Relaxed point defects in ZnZr6N3 (P21/m)

Each is one defect in a periodic cell, named by the atoms that it adds and removes. Nearby atoms may have rearranged, and its site needn't be the most stable one. Unless it was free, the lattice is the bulk crystal's, which may come from another functional.

One interstitial H atom (HN18Zn6Zr36), relaxed in r2SCAN with the lattice free:
61
Lattice="0 -9.7503 0 -10.088 0 0.0111 3.2833 0 -9.771" pbc="T T T"
N -5.438 -7.312 -9.53
N -5.434 -4.064 -9.536
N -5.434 -0.81 -9.536
Zr -0.341 -8.943 -9.234
Zr -0.341 -5.682 -9.234
Zr -0.322 -2.437 -9.221
Zr 2.442 -7.312 -8.559
Zr 2.458 -4.065 -8.56
Zr 2.458 -0.809 -8.56
Zr -4.725 -8.934 -8.128
Zr -4.725 -5.691 -8.128
Zr -4.741 -2.437 -8.129
N 0.203 -7.312 -7.675
N 0.218 -4.053 -7.67
N 0.218 -0.821 -7.67
Zr -2.101 -7.312 -7.16
Zr -2.103 -4.059 -7.161
Zr -2.103 -0.815 -7.161
N -3.408 -8.937 -6.281
Zr 0.535 -8.937 -6.256
N -3.408 -5.687 -6.281
Zr 0.535 -5.687 -6.256
N -3.407 -2.437 -6.286
Zn -6.857 -8.936 -6.199
Zn -6.857 -5.688 -6.199
Zn -6.854 -2.437 -6.199
Zr 0.542 -2.437 -6.237
Zr -4.643 -7.312 -5.372
Zr -4.639 -4.059 -5.373
Zr -4.639 -0.816 -5.373
Zr -2.161 -8.937 -4.398
Zr -2.161 -5.688 -4.398
Zr -2.15 -2.437 -4.402
Zn 0.054 -7.312 -3.575
Zn 0.062 -4.074 -3.586
Zn 0.062 -0.8 -3.586
Zr -7.336 -7.312 -3.52
N -3.396 -7.312 -3.488
Zr -7.328 -4.065 -3.533
N -3.391 -4.056 -3.49
Zr -7.328 -0.809 -3.533
N -3.391 -0.818 -3.49
Zr -4.697 -8.94 -2.606
Zr -4.697 -5.685 -2.606
Zr -4.671 -2.437 -2.592
N -7.009 -8.94 -2.098
N -7.009 -5.684 -2.098
N -7.065 -2.437 -2.125
Zr -2.074 -7.312 -1.642
Zr -2.055 -4.065 -1.645
Zr -2.055 -0.81 -1.645
Zr -9.253 -8.93 -1.212
Zr -9.253 -5.694 -1.212
Zr -9.265 -2.437 -1.22
H -5.2 -2.437 -0.612
Zr -6.466 -7.312 -0.543
Zr -6.502 -4.061 -0.545
Zr -6.502 -0.813 -0.545
N -1.37 -8.937 -0.239
N -1.37 -5.688 -0.239
N -1.367 -2.437 -0.23

One interstitial He atom (HeN18Zn6Zr36), relaxed in r2SCAN with the lattice free:
61
Lattice="0 -9.7673 0 -10.0769 0 0.0097 3.2783 0 -9.8054" pbc="T T T"
N -5.408 -7.322 -9.586
N -5.408 -4.077 -9.586
N -5.411 -0.816 -9.57
Zr -0.337 -8.958 -9.292
Zr -0.325 -5.7 -9.294
Zr -0.337 -2.442 -9.292
Zr 2.461 -7.32 -8.633
Zr 2.461 -4.079 -8.633
Zr 2.467 -0.816 -8.611
Zr -4.703 -8.95 -8.175
Zr -4.709 -5.7 -8.183
Zr -4.703 -2.449 -8.175
N 0.212 -7.304 -7.756
N 0.212 -4.095 -7.756
N 0.22 -0.816 -7.715
Zr -2.09 -7.326 -7.216
Zr -2.09 -4.073 -7.216
Zr -2.09 -0.816 -7.2
N -3.396 -8.955 -6.319
Zn -6.816 -8.85 -6.26
Zr 0.518 -8.896 -6.345
N -3.373 -5.7 -6.326
Zr 0.554 -5.7 -6.311
Zn -6.816 -2.549 -6.26
Zr 0.518 -2.503 -6.345
N -3.396 -2.445 -6.319
Zn -6.823 -5.7 -6.245
Zr -4.594 -7.315 -5.407
Zr -4.594 -4.084 -5.407
Zr -4.654 -0.816 -5.414
He 1.377 -0.816 -5.394
Zr -2.153 -8.963 -4.434
Zr -2.107 -5.7 -4.434
Zr -2.153 -2.436 -4.434
Zn 0.083 -7.377 -3.611
Zr -7.304 -7.332 -3.555
Zr -7.304 -4.067 -3.555
Zn 0.083 -4.022 -3.611
N -3.359 -7.326 -3.524
N -3.359 -4.074 -3.524
Zr -7.299 -0.816 -3.488
N -3.392 -0.816 -3.519
Zn -0.01 -0.816 -3.435
Zr -4.678 -8.955 -2.638
Zr -4.667 -5.7 -2.647
Zr -4.678 -2.444 -2.638
N -6.97 -8.951 -2.109
N -6.976 -5.7 -2.136
N -6.97 -2.448 -2.109
Zr -2.046 -7.33 -1.678
Zr -2.046 -4.069 -1.678
Zr -2.078 -0.816 -1.639
Zr -9.215 -5.7 -1.25
Zr -9.213 -8.955 -1.219
Zr -9.213 -2.444 -1.219
Zr -6.439 -7.324 -0.567
Zr -6.439 -4.075 -0.567
Zr -6.427 -0.816 -0.544
N -1.358 -8.954 -0.253
N -1.355 -5.7 -0.276
N -1.358 -2.445 -0.253
